Relaxed surfaces of KY2Pt6 (P-3m1)

Miller indices refer to the conventional cell with roughly a = 5.4 Å, c = 13.4 Å. A slab's termination, or an adsorbate's site, needn't be the most stable one. Unless it was free, the lattice is the bulk crystal's, which may come from another functional.

A (0001) slab with K2Pt3 beyond the crystal's formula (K4Pt15Y4), relaxed in r2SCAN:
23
Lattice="5.4435 0 0 -2.7217 4.7142 0 0 0 32.2231" pbc="T T F"
K 0 0 7.377
Pt 2.722 0.038 9.57
Pt 1.393 2.338 9.57
Pt 4.05 2.338 9.57
Y 0 0 10.92
Pt 0 3.143 11.65
Y 2.722 1.571 12.329
Pt 0 1.536 13.74
Pt -1.392 3.946 13.74
Pt 1.392 3.946 13.74
K 2.722 1.571 15.702
Pt 0 0 16.112
K 0 3.143 16.521
Pt 1.33 0.768 18.483
Pt 4.114 0.768 18.483
Pt 2.722 3.179 18.483
Y 0 3.143 19.895
Pt 2.722 1.571 20.573
Y 0 0 21.303
Pt -1.328 2.376 22.653
Pt 1.328 2.376 22.653
Pt 0 4.677 22.653
K 0 0 24.846

A (0001) slab with KPt5Y2 beyond the crystal's formula (K4Pt23Y8), relaxed in r2SCAN:
35
Lattice="5.4435 0 0 -2.7217 4.7142 0 0 0 41.5019" pbc="T T F"
K 0 3.143 7.626
Pt 1.332 0.769 9.808
Pt 4.112 0.769 9.808
Pt 2.722 3.176 9.808
Y 0 3.143 11.158
Pt 2.722 1.571 11.903
Y 0 0 12.453
Pt 2.722 0.004 14.076
Pt 1.365 2.355 14.076
Pt 4.079 2.355 14.076
Y 0 0 15.719
Pt 0 3.143 16.24
Y 2.722 1.571 16.955
Pt 0 1.536 18.354
Pt -1.392 3.946 18.354
Pt 1.392 3.946 18.354
K 2.722 1.571 20.348
Pt 0 0 20.751
K 0 3.143 21.154
Pt 1.33 0.768 23.148
Pt 4.114 0.768 23.148
Pt 2.722 3.178 23.148
Y 0 3.143 24.547
Pt 2.722 1.571 25.262
Y 0 0 25.783
Pt -1.357 2.359 27.426
Pt 1.357 2.359 27.426
Pt 0 4.71 27.426
Y 0 0 29.049
Pt 0 3.143 29.599
Y 2.722 1.571 30.344
Pt 0 1.538 31.694
Pt -1.39 3.945 31.694
Pt 1.39 3.945 31.694
K 2.722 1.571 33.876

A (0001) slab with K3Pt5Y2 beyond the crystal's formula (K6Pt23Y8), relaxed in r2SCAN:
37
Lattice="5.4435 0 0 -2.7217 4.7142 0 0 0 43.1336" pbc="T T F"
K 2.722 1.571 7.495
K 0 3.143 8.649
Pt 1.328 0.767 10.606
Pt 4.115 0.767 10.606
Pt 2.722 3.18 10.606
Y 0 3.143 12.027
Pt 2.722 1.571 12.705
Y 0 0 13.285
Pt 2.722 0.003 14.884
Pt 1.363 2.356 14.884
Pt 4.08 2.356 14.884
Y 0 0 16.536
Pt 0 3.143 17.056
Y 2.722 1.571 17.768
Pt 0 1.536 19.17
Pt -1.391 3.946 19.17
Pt 1.391 3.946 19.17
K 2.722 1.571 21.162
Pt 0 0 21.567
K 0 3.143 21.971
Pt 1.33 0.768 23.963
Pt 4.113 0.768 23.963
Pt 2.722 3.178 23.963
Y 0 3.143 25.365
Pt 2.722 1.571 26.077
Y 0 0 26.597
Pt -1.358 2.359 28.249
Pt 1.358 2.359 28.249
Pt 0 4.711 28.249
Y 0 0 29.848
Pt 0 3.143 30.428
Y 2.722 1.571 31.106
Pt 0 1.534 32.528
Pt -1.393 3.947 32.528
Pt 1.393 3.947 32.528
K 2.722 1.571 34.484
K 0 3.143 35.638
